Relaxed crystal structures

KAg2F4 (I4/mmm), relaxed in r2SCAN+rVV10:
{"group": "I4/mmm", "cell": {"a": 6.091, "c": 6.159}, "sites": [["K", "2a", 0, 0, 0], ["Ag", "4d", 0, 0.5, 0.25], ["F", "8f", 0.25, 0.25, 0.25]]}

KAgCuF4 (I-4m2), relaxed in r2SCAN+rVV10:
{"group": "I-4m2", "cell": {"a": 5.918, "c": 6.196}, "sites": [["Cu", "2a", 0, 0, 0], ["Ag", "2b", 0, 0, 0.5], ["K", "2c", 0, 0.5, 0.25], ["F", "8g", 0.2246, 0.2246, 0]]}

Cs2Ag2F5 (P4/mmm), relaxed in r2SCAN+rVV10:
{"group": "P4/mmm", "cell": {"a": 6.34, "c": 4.298}, "sites": [["Ag", "1a", 0, 0, 0], ["Ag", "1c", 0.5, 0.5, 0], ["Cs", "2e", 0, 0.5, 0.5], ["F", "4j", 0.241, 0.241, 0], ["F", "1d", 0.5, 0.5, 0.5]]}

Cs2Ag3F6 (C2/m), relaxed in r2SCAN+rVV10:
{"group": "C2/m", "cell": {"a": 12.378, "b": 6.062, "c": 7.233, "beta": 132.96}, "sites": [["Ag", "2a", 0, 0, 0], ["Ag", "4i", 0.3315, 0.5, 0.1808], ["Cs", "4i", 0.6091, 0, 0.3878], ["F", "8j", 0.157, 0.2441, 0.0817], ["F", "4i", 0.5907, 0.5, 0.4239]]}

Ag3CuF6 (I4/m), relaxed in r2SCAN+rVV10:
{"group": "I4/m", "cell": {"a": 5.661, "c": 8.205}, "sites": [["Cu", "2a", 0, 0, 0], ["Ag", "2b", 0, 0, 0.5], ["Ag", "4d", 0, 0.5, 0.25], ["F", "4e", 0, 0, 0.2329], ["F", "8h", 0.1389, 0.307, 0]]}

Ag3CuF6 (P-1), relaxed in r2SCAN+rVV10:
{"group": "P-1", "cell": {"a": 5.679, "b": 5.633, "c": 5.997, "alpha": 122.5, "beta": 121.28, "gamma": 88.17}, "sites": [["Ag", "1a", 0, 0, 0], ["Ag", "2i", 0.2702, 0.7239, 0.505], ["Cu", "1e", 0.5, 0.5, 0], ["F", "2i", 0.1881, 0.3227, 0.5522], ["F", "2i", 0.2826, 0.731, 0.1347], ["F", "2i", 0.3335, 0.196, -0.0184]]}

AgPbF6 (P-1), relaxed in r2SCAN+rVV10:
{"group": "P-1", "cell": {"a": 5.946, "b": 6.183, "c": 5.748, "alpha": 51.35, "beta": 50.97, "gamma": 50.02}, "sites": [["Ag", "1a", 0, 0, 0], ["Pb", "1h", 0.5, 0.5, 0.5], ["F", "2i", 0.7508, 0.1014, 0.4101], ["F", "2i", 0.4251, 0.7611, 0.0662], ["F", "2i", 0.0971, 0.4458, 0.7275]]}

Ag3CuF6 (R-3), relaxed in r2SCAN+rVV10:
{"group": "R-3", "cell": {"a": 5.911, "c": 12.833}, "sites": [["Cu", "3a", 0, 0, 0], ["Ag", "3b", 0, 0, 0.5], ["Ag", "6c", 0, 0, 0.2576], ["F", "18f", 0.2483, 0.2843, 0.0832]]}

Ag3CuF6 (P21/c), relaxed in r2SCAN+rVV10:
{"group": "P2_1/c", "cell": {"a": 8.507, "b": 5.499, "c": 5.612, "beta": 87.22}, "sites": [["Cu", "2a", 0, 0, 0], ["Ag", "2b", 0.5, 0, 0], ["Ag", "4e", 0.2379, 0.5141, 0.9327], ["F", "4e", 0.2125, 0.0909, 0.0068], ["F", "4e", 0.9545, 0.2112, 0.289], ["F", "4e", 0.5744, 0.1703, 0.3215]]}

Ag3CuF6 (P-31c), relaxed in r2SCAN+rVV10:
{"group": "P-31c", "cell": {"a": 5.922, "c": 9.145}, "sites": [["Cu", "2c", "1/3", "2/3", 0.25], ["Ag", "2a", 0, 0, 0.25], ["Ag", "4f", "1/3", "2/3", 0.5948], ["F", "12i", 0.6046, 0.682, 0.3698]]}
